Relaxed surfaces of Pb2TiSe2ClO7F (P21)

Miller indices refer to the conventional cell with roughly a = 8.3 Å, b = 5.4 Å, c = 10.7 Å, beta = 111.2°. A slab's termination, or an adsorbate's site, needn't be the most stable one. Unless it was free, the lattice is the bulk crystal's, which may come from another functional.

A (001) slab (4 Cl, 4 F, 28 O, 8 Pb, 8 Se and 4 Ti atoms), relaxed in r2SCAN+rVV10:
56
Lattice="5.3497 0 0 0 8.2525 0 0 0 34.7217" pbc="T T F"
Pb 2.44 7.917 7.64
Cl 5.003 0.837 8.031
O 1.162 6.151 8.623
O 3.681 6.295 8.937
Se 2.382 5.329 9.471
O 2.175 0.343 9.784
F 0.224 3.567 10.232
Se 2.501 1.842 10.541
Pb 5.259 7.498 10.53
O 2.051 6.018 11.027
O 3.96 1.416 11.328
O 1.356 1.675 11.803
Ti 5.142 3.073 11.962
O 3.533 4.013 11.976
O 0.858 4.254 12.83
Ti 2.452 5.217 12.793
O 3.992 6.609 12.995
O 1.268 6.862 13.411
O 4.746 2.193 13.701
Pb 2.644 0.7 14.263
Se 5.167 6.484 14.265
F 2.835 4.739 14.586
O 4.88 7.969 15.002
Se 5.108 3.003 15.177
O 1.117 2.167 15.737
O 3.909 2.221 16.119
Cl 2.345 7.489 16.827
Pb 2.45 3.954 17.307
Pb 5.124 0.434 17.415
Cl 5.02 5.151 17.894
O 1.234 2.166 18.603
O 3.792 2.22 18.985
Se 2.433 1.384 19.544
O 2.205 4.67 19.72
F 0.161 7.9 20.135
Pb 5.319 3.687 20.458
Se 2.492 6.155 20.457
O 2.071 2.194 21.021
O 3.943 5.778 21.31
O 1.317 6.031 21.727
O 3.533 0.133 21.891
Ti 5.127 7.423 21.929
O 0.858 0.374 22.746
Ti 2.467 1.314 22.759
O 4.031 2.712 22.918
O 1.285 2.971 23.394
O 4.725 6.621 23.695
Se 5.175 2.545 24.18
Pb 2.584 5.141 24.192
F 2.898 0.821 24.49
O 4.85 4.045 24.937
Se 5.056 7.31 25.251
O 1.006 6.345 25.784
O 3.837 6.489 26.099
Cl 2.328 3.55 26.69
Pb 5.115 4.723 27.081

A (10-2) slab (6 Cl, 6 F, 42 O, 12 Pb, 12 Se and 6 Ti atoms), relaxed in r2SCAN+rVV10:
84
Lattice="5.3497 0 0 0 16.0852 0 0 0 30.6675" pbc="T T F"
O 1.915 2.645 7.114
Se 2.354 4.098 7.789
Pb 0.131 1.835 8.636
O 3.854 3.878 8.574
F 2.767 10.992 8.827
Cl 2.382 7.438 8.917
O 1.3 4.046 9.212
Pb 5.119 6.112 9.199
O 3.955 15.533 9.249
O 1.214 15.311 9.294
O 2.378 1.461 9.744
O 0.827 12.643 9.816
Ti 5.13 14.075 10.047
Se 5.101 9.854 10.135
Se 2.55 15.926 10.178
Ti 2.387 11.777 10.404
O 3.55 13.201 10.382
O 4.9 8.234 10.575
O 1.194 10.171 11.03
O 3.937 5.509 11.193
O 3.915 10.527 11.196
Pb 2.435 3.469 11.29
Cl 5.104 2.159 11.534
O 1.116 5.803 11.533
Pb 2.629 7.997 11.697
F 0.105 14.634 11.746
O 2.022 12.218 12.353
Se 5.093 5.495 12.472
O 4.692 7.041 13.102
Se 2.443 13.716 13.077
Pb 5.327 11.291 13.719
Cl 2.359 1.014 13.986
F 2.789 4.519 13.964
O 3.788 13.35 14.039
O 1.275 8.701 14.288
O 1.248 13.678 14.307
Pb 5.144 15.779 14.311
O 3.914 9.131 14.445
O 2.206 11.015 14.902
Ti 5.089 7.475 15.004
O 0.833 6.025 15.07
Se 5.136 3.312 15.341
Se 2.461 9.404 15.326
O 3.508 6.691 15.598
Ti 2.414 5.241 15.663
O 4.881 1.701 15.765
O 1.239 3.585 16.223
O 3.949 4.015 16.38
Pb 2.469 13.022 16.357
O 3.922 15.123 16.36
O 1.114 15.452 16.628
F 0.115 8.197 16.704
Cl 5.034 11.702 16.682
Pb 2.652 1.425 16.949
O 2.017 5.675 17.565
Se 5.117 15.085 17.591
Se 2.418 7.221 18.196
O 4.697 0.498 18.315
F 2.78 14.167 18.922
Pb 5.303 4.719 18.97
O 3.791 6.913 19.135
Cl 2.43 10.557 19.134
Pb 5.11 9.247 19.377
O 1.241 2.189 19.471
O 1.262 7.207 19.474
O 3.869 2.545 19.637
O 2.225 4.482 20.092
Ti 5.062 0.939 20.264
O 0.875 15.6 20.285
Se 2.426 2.862 20.533
Se 5.225 12.875 20.489
Ti 2.455 14.726 20.621
O 3.502 0.073 20.852
O 5.053 11.255 20.924
O 1.281 13.268 21.419
O 3.889 13.49 21.373
Pb 2.444 6.604 21.468
O 3.975 8.67 21.455
F 0.092 1.724 21.84
Cl 5.057 5.278 21.75
Pb 2.806 10.881 22.032
O 1.179 8.838 22.093
Se 5.029 8.618 22.879
O 4.59 10.071 23.554

A (100) slab (4 Cl, 4 F, 28 O, 8 Pb, 8 Se and 4 Ti atoms), relaxed in r2SCAN+rVV10:
56
Lattice="5.3497 0 0 0 10.673 0 0 0 31.4781" pbc="T T F"
O 2.662 0.152 7.671
Se 2.542 1.718 8.195
O 4.029 1.934 9.038
Cl 2.396 6.778 9.022
O 1.434 1.504 9.511
Pb 2.396 9.494 9.734
O 4.863 10.245 10.379
Ti 5.145 1.68 10.595
Pb 5.12 6.288 10.59
F 0.052 3.523 10.841
O 3.778 8.219 11.562
O 0.958 8.403 11.575
O 3.628 1.615 11.713
Se 2.468 4.547 11.865
Se 4.971 9.399 11.895
O 0.903 1.155 12.069
O 1.283 5.705 12.318
O 3.83 5.377 12.445
Ti 2.409 1.475 13.011
O 2.151 3.448 13.137
F 2.67 10.318 13.464
Pb 2.371 7.61 13.674
O 3.925 1.847 14.53
Pb 0.047 4.334 14.476
Se 5.152 0.67 14.797
O 1.199 1.683 14.812
Cl 5.016 7.44 14.863
O 2.225 5.506 15.026
O 4.899 0.472 16.452
Cl 2.341 9.21 16.615
O 3.874 4.295 16.666
Se 2.478 5.308 16.681
O 1.25 4.13 16.948
Pb 2.722 1.643 17.002
Pb 5.046 9.04 17.804
F 5.345 6.333 18.014
O 4.826 2.529 18.341
Ti 5.084 4.503 18.467
O 1.156 0.6 19.033
O 3.958 0.272 19.16
O 3.578 4.822 19.409
Se 5.143 1.43 19.613
Se 2.296 7.251 19.583
O 0.953 4.363 19.765
O 3.632 8.247 19.903
O 1.103 8.432 19.916
F 2.727 2.454 20.637
Ti 2.47 4.298 20.883
Pb 2.445 10.362 20.888
O 2.188 6.405 21.099
Pb 5.071 7.157 21.744
O 4.108 4.473 21.967
O 1.354 4.044 22.44
Cl 5.071 9.873 22.456
Se 5.217 4.259 23.283
O 5.337 5.826 23.807

A (111) slab (6 Cl, 6 F, 42 O, 12 Pb, 12 Se and 6 Ti atoms), relaxed in r2SCAN+rVV10 with the first 35 atoms held:
84
Lattice="9.8348 0 0 -0.3335 11.934 0 0 0 27.3073" pbc="T T F"
Ti 5.95 0.148 11.459
O 7.966 0.734 11.72
O 0.027 2.506 11.884
Ti 2.347 10.76 11.865
O 2.157 0.707 12.17
O 0.342 10.286 12.185
Cl 7.412 5.677 12.283
O 4.063 6.451 12.431
Se -0.193 8.652 12.364
F 5.332 1.621 12.473
O 2.647 3.104 12.936
Pb 6.033 8.122 13.27
O 5.952 11.133 13.286
Pb 4.896 4.256 13.358
Se 2.758 6.911 13.437
Se 2.645 1.531 13.609
O 2.748 10.597 13.625
Pb 0.494 4.175 13.705
O 8.546 8.794 13.687
Pb 8.971 0.121 14.076
O 3.637 8.067 14.374
O 1.208 1.623 14.492
O 2.719 5.561 14.453
Cl 7.926 2.851 14.634
Se 5.21 11.68 14.749
O 5.63 6.153 14.834
O 1.121 8.756 14.964
F 9.496 6.471 15.1
Ti 2.707 9.602 15.201
O 4.723 10.189 15.462
O 6.952 0.026 15.627
Ti 9.272 8.281 15.607
O 7.267 7.807 15.928
O 8.748 10.162 15.912
Cl 4.502 3.197 16.025
F 6.072 0.602 7.073
O 0.881 11.543 7.567
O 5.119 3.304 8.204
Ti 5.151 1.468 8.323
O 3.426 0.828 8.415
Se 2.237 11.179 8.386
Cl 0.642 8.346 8.629
O 7.112 8.853 8.702
O 5.715 5.797 8.997
Se 5.753 9.418 9.527
Pb 9.037 10.769 9.512
O 9.438 1.456 9.626
Se 5.689 4.252 9.621
Pb 8.216 6.947 9.589
O 5.926 1.24 9.871
O 1.604 11.263 9.994
Pb 3.579 6.731 10.103
Pb 1.892 2.476 10.467
O 4.265 4.307 10.527
O 6.523 10.636 10.491
O 5.475 8.205 10.673
Cl 1.088 5.317 10.78
Se 8.533 2.127 10.886
O 8.496 8.655 11.113
O 4.035 11.271 11.226
F 2.592 8.944 11.384
O 0.994 3.856 16.107
F 2.027 11.089 16.138
Se 6.555 6.265 16.277
O 9.586 0.598 16.583
Pb 1.765 1.788 16.989
Pb 3.082 6.106 17.004
O 3.128 8.717 16.961
Se 9.6 4.254 17.279
O 5.333 6.824 17.329
O -0.084 8.217 17.32
Se 9.173 10.997 17.365
Pb 7.14 1.43 17.494
Pb 5.709 9.336 17.704
Cl 4.846 0.156 18.137
O 9.721 2.853 18.19
O 0.734 5.362 18.178
O 7.711 11.219 18.166
O 8.074 6.391 18.437
Se 2.564 8.969 18.655
Ti 9.601 7.005 18.754
O 2.084 7.369 18.888
O 4.065 9.032 19.358
F 9.523 7.899 20.316
